Relaxed structures: I4/mmm Na2HgO2(110) on I-42d CuGaSe2(110)

3 cells of Na2HgO2(110) on 2 of CuGaSe2(110), with [1-11] along [1-11]; the film is strained by −3.1% and −4.7% in the plane and +2.7% along its normal. The learned potential PET-MAD placed the film on the substrate, for up to three pairs of terminations. DFT then relaxed up to 6 Å on each side of the interface, with the rest of the substrate held and the rest of the film rigid, and the same atoms of each slab alone.

The interface (24 Cu, 24 Ga, 24 Hg, 48 Na, 48 O and 48 Se atoms), relaxed in r2SCAN+rVV10:
216
Lattice="6.7912 0 0 2.4254 12.8617 0 0 0 56" pbc="T T F"
Se 3.39 2.473 6.874
Se 7.999 8.904 6.874
Se 5.645 5.7 7.216
Se 3.462 12.131 7.216
Ga 3.076 0.388 7.794
Cu 5.298 3.41 7.819
Ga 7.685 6.819 7.794
Cu 3.115 9.841 7.819
Cu 2.5 3.028 9.016
Cu 7.108 9.459 9.016
Ga 6.724 0.004 9.213
Se 6.889 2.422 9.229
Se 2.306 5.522 9.224
Ga 4.541 6.434 9.213
Se 4.706 8.853 9.229
Se 6.915 11.953 9.224
Se 3.437 2.401 11.16
Ga 5.724 3.226 11.184
Se 5.72 5.647 11.204
Cu 7.997 6.423 11.169
Se 8.046 8.832 11.16
Ga 3.541 9.657 11.184
Se 3.537 12.078 11.204
Cu 5.814 12.854 11.169
Se 2.343 5.639 13.147
Se 6.952 12.07 13.147
Cu 0 0 13.162
Se 6.813 2.399 13.178
Ga 2.304 3.215 13.162
Cu 4.608 6.431 13.162
Se 4.63 8.83 13.178
Ga 6.912 9.646 13.162
Ga 3.396 0 15.14
Cu 5.7 3.215 15.14
Se 5.721 5.615 15.125
Ga 1.213 6.431 15.14
Cu 3.517 9.646 15.14
Se 3.538 12.045 15.125
Se 3.435 2.424 15.156
Se 8.043 8.855 15.156
Ga 0 0 17.118
Se 6.831 2.424 17.103
Cu 2.304 3.215 17.118
Se 2.326 5.615 17.134
Ga 4.608 6.431 17.118
Se 4.647 8.855 17.103
Cu 6.912 9.646 17.118
Se 6.934 12.045 17.134
Cu 3.396 0 19.096
Se 3.417 2.399 19.081
Ga 5.7 3.215 19.096
Se 5.739 5.639 19.111
Cu 1.213 6.431 19.096
Se 8.025 8.83 19.081
Ga 3.517 9.646 19.096
Se 3.556 12.07 19.111
Cu 0 0 21.074
Se 6.813 2.399 21.089
Ga 2.304 3.215 21.074
Se 2.343 5.639 21.059
Cu 4.608 6.431 21.074
Se 4.63 8.83 21.089
Ga 6.912 9.646 21.074
Se 6.952 12.07 21.059
Se 5.721 5.615 23.037
Se 3.538 12.045 23.037
Ga 3.396 0 23.052
Se 3.435 2.424 23.067
Cu 5.7 3.215 23.052
Ga 1.213 6.431 23.052
Se 8.043 8.855 23.067
Cu 3.517 9.646 23.052
Ga 0.019 0.005 25.038
Se 6.803 2.425 25.028
Se 2.349 5.558 25.004
Ga 4.605 6.429 25.014
Se 4.644 8.853 24.987
Cu 6.888 9.695 25
Cu 2.305 3.143 25.079
Se 6.938 12.082 25.074
Cu 1.275 6.465 26.905
Se 7.999 8.835 26.943
Ga 3.474 9.664 26.944
Ga 5.625 3.189 27.021
Se 5.8 5.615 26.964
Se 3.643 12.081 27.012
Se 3.348 2.369 27.109
Cu 6.007 12.807 27.192
Cu 4.234 6.517 28.411
Cu 6.37 0.067 28.465
Se 4.55 8.808 28.927
Se 6.673 2.389 29.031
Ga 2.117 3.409 28.965
Se 2.139 5.788 29.004
Ga 6.886 9.556 28.967
Se 6.863 11.916 29.236
O 7.329 8.707 30.626
O 2.658 3.211 30.739
Hg 4.258 4.378 31.158
Hg 2.399 9.159 31.309
Na 7.787 6.325 31.455
Na 5.23 7.602 31.605
O 5.817 5.377 31.84
Na 7.106 3.272 31.855
Na 2.691 1.493 32.027
Na 6.32 10.312 32.007
Na 4.002 11.846 32.033
Hg 5.521 0.305 32.053
O 0.563 1.015 32.067
O 4.099 9.525 32.226
O 6.125 12.463 32.316
O 1.563 6.132 33.762
Na 6.205 5.438 34.144
Hg 3.4 6.793 34.062
Hg 4.867 2.594 34.317
O 6.715 3.259 34.343
O 6.896 10.216 34.329
Na 0.893 1.164 34.396
O 3.015 1.942 34.366
O 5.206 7.456 34.398
Na 4.714 9.699 34.442
Hg 8.695 11.015 34.379
Na 1.99 3.946 34.508
Na 7.313 8.055 34.53
O 3.703 11.784 34.5
Na 5.85 12.423 34.51
Hg 5.586 0.374 36.839
O 0.606 1.131 36.834
Na 2.737 1.686 36.839
Na 6.981 3.34 36.837
O 2.323 3.895 36.84
Hg 4.13 4.661 36.839
O 5.942 5.418 36.834
Na 1.282 5.974 36.839
Na 5.526 7.627 36.837
O 7.659 8.182 36.84
Hg 2.675 8.948 36.839
O 4.486 9.706 36.834
Na 6.618 10.261 36.839
Na 4.071 11.915 36.837
O 6.203 12.47 36.84
Na 0.918 1.196 39.268
O 3.05 1.752 39.271
Hg 4.858 2.517 39.27
O 6.669 3.275 39.265
Na 2.009 3.83 39.27
Na 6.254 5.484 39.268
O 1.595 6.039 39.271
Hg 3.403 6.805 39.27
O 5.214 7.562 39.265
Na 7.345 8.117 39.27
Na 4.798 9.771 39.268
O 6.931 10.326 39.271
Hg 8.739 11.092 39.27
O 3.759 11.849 39.265
Na 5.89 12.405 39.27
Hg 5.586 0.374 41.701
O 0.606 1.131 41.696
Na 2.737 1.686 41.701
Na 6.981 3.34 41.699
O 2.323 3.895 41.703
Hg 4.13 4.661 41.701
O 5.942 5.418 41.696
Na 1.282 5.974 41.701
Na 5.526 7.627 41.699
O 7.659 8.182 41.703
Hg 2.675 8.948 41.701
O 4.486 9.706 41.696
Na 6.618 10.261 41.701
Na 4.071 11.915 41.699
O 6.203 12.47 41.703
Na 0.918 1.196 44.13
O 3.05 1.752 44.134
Hg 4.858 2.517 44.133
O 6.669 3.275 44.127
Na 2.009 3.83 44.132
Na 6.254 5.484 44.13
O 1.595 6.039 44.134
Hg 3.403 6.805 44.133
O 5.214 7.562 44.127
Na 7.345 8.117 44.132
Na 4.798 9.771 44.13
O 6.931 10.326 44.134
Hg 8.739 11.092 44.133
O 3.759 11.849 44.127
Na 5.89 12.405 44.132
Hg 5.583 0.37 46.569
O 0.624 1.069 46.555
Na 2.734 1.725 46.562
Na 6.976 3.301 46.558
O 2.294 3.957 46.561
Hg 4.127 4.657 46.569
O 5.96 5.357 46.555
Na 1.279 6.013 46.562
Na 5.521 7.588 46.558
O 7.63 8.244 46.561
Hg 2.672 8.944 46.569
O 4.505 9.644 46.555
Na 6.615 10.3 46.562
Na 4.065 11.875 46.558
O 6.175 12.531 46.561
Na 0.944 1.151 48.954
O 3.021 1.835 49.038
O 6.68 3.189 49.029
Na 1.967 3.875 48.956
Na 6.28 5.438 48.954
O 1.565 6.122 49.038
O 5.225 7.476 49.029
Na 7.303 8.162 48.956
Na 4.824 9.726 48.954
O 6.901 10.409 49.038
O 3.769 11.764 49.029
Na 5.848 12.45 48.956
Hg 4.85 2.514 49.119
Hg 3.394 6.801 49.119
Hg 8.73 11.089 49.119

The strained slab of I4/mmm Na2HgO2(110) alone (24 Hg, 48 Na and 48 O atoms), relaxed in r2SCAN+rVV10:
120
Lattice="6.7912 0 0 2.4254 12.8617 0 0 0 30.72" pbc="T T F"
Hg 5.558 0.356 6.757
O 0.594 1.034 6.813
O 2.275 3.965 6.81
Hg 4.103 4.643 6.757
O 5.93 5.321 6.813
O 7.611 8.252 6.81
Hg 2.647 8.93 6.757
O 4.474 9.608 6.813
O 6.156 12.539 6.81
Na 2.677 1.717 6.874
Na 6.985 3.282 6.877
Na 1.221 6.005 6.875
Na 5.529 7.569 6.876
Na 6.557 10.292 6.874
Na 4.074 11.856 6.877
Na 0.887 1.143 9.278
O 3.006 1.8 9.275
Hg 4.833 2.5 9.273
O 6.66 3.199 9.275
Na 1.987 3.856 9.278
Na 6.223 5.43 9.278
O 1.55 6.088 9.275
Hg 3.377 6.787 9.273
O 5.205 7.487 9.275
Na 7.323 8.143 9.278
Na 4.767 9.718 9.277
O 6.886 10.375 9.275
Hg 8.713 11.075 9.273
O 3.749 11.774 9.275
Na 5.868 12.431 9.278
Hg 5.56 0.359 11.714
O 0.58 1.117 11.709
Na 2.711 1.672 11.714
Na 6.955 3.326 11.712
O 2.297 3.881 11.715
Hg 4.104 4.647 11.714
O 5.916 5.404 11.709
Na 1.256 5.96 11.714
Na 5.5 7.613 11.712
O 7.633 8.168 11.715
Hg 2.649 8.934 11.714
O 4.46 9.691 11.709
Na 6.592 10.247 11.714
Na 4.045 11.9 11.712
O 6.177 12.456 11.715
Na 0.892 1.182 14.143
O 3.024 1.738 14.146
Hg 4.832 2.503 14.145
O 6.644 3.261 14.14
Na 1.983 3.816 14.145
Na 6.228 5.47 14.143
O 1.569 6.025 14.146
Hg 3.377 6.79 14.145
O 5.188 7.548 14.14
Na 7.319 8.103 14.145
Na 4.772 9.757 14.143
O 6.905 10.312 14.146
Hg 8.713 11.078 14.145
O 3.733 11.835 14.14
Na 5.864 12.39 14.145
Hg 5.56 0.359 16.577
O 0.58 1.117 16.571
Na 2.711 1.672 16.577
Na 6.955 3.326 16.574
O 2.297 3.881 16.578
Hg 4.104 4.647 16.577
O 5.916 5.404 16.571
Na 1.256 5.96 16.577
Na 5.5 7.613 16.574
O 7.633 8.168 16.578
Hg 2.649 8.934 16.577
O 4.46 9.691 16.571
Na 6.592 10.247 16.577
Na 4.045 11.9 16.574
O 6.177 12.456 16.578
Na 0.892 1.182 19.006
O 3.024 1.738 19.009
Hg 4.832 2.503 19.008
O 6.644 3.261 19.002
Na 1.983 3.816 19.008
Na 6.228 5.47 19.006
O 1.569 6.025 19.009
Hg 3.377 6.79 19.008
O 5.188 7.548 19.002
Na 7.319 8.103 19.008
Na 4.772 9.757 19.006
O 6.905 10.312 19.009
Hg 8.713 11.078 19.008
O 3.733 11.835 19.002
Na 5.864 12.39 19.008
Hg 5.557 0.356 21.444
O 0.598 1.055 21.43
Na 2.708 1.711 21.437
Na 6.95 3.287 21.433
O 2.268 3.943 21.436
Hg 4.101 4.643 21.444
O 5.934 5.343 21.43
Na 1.253 5.998 21.437
Na 5.495 7.574 21.433
O 7.604 8.23 21.436
Hg 2.646 8.93 21.444
O 4.479 9.63 21.43
Na 6.589 10.286 21.437
Na 4.039 11.861 21.433
O 6.149 12.517 21.436
Na 0.918 1.137 23.829
Na 1.942 3.861 23.831
Na 6.254 5.424 23.829
Na 7.278 8.148 23.831
Na 4.799 9.711 23.829
Na 5.822 12.435 23.831
O 2.995 1.82 23.913
O 6.654 3.175 23.904
O 1.539 6.108 23.913
O 5.199 7.462 23.904
O 6.875 10.395 23.913
O 3.743 11.749 23.904
Hg 4.824 2.5 23.994
Hg 3.368 6.787 23.994
Hg 8.704 11.075 23.994
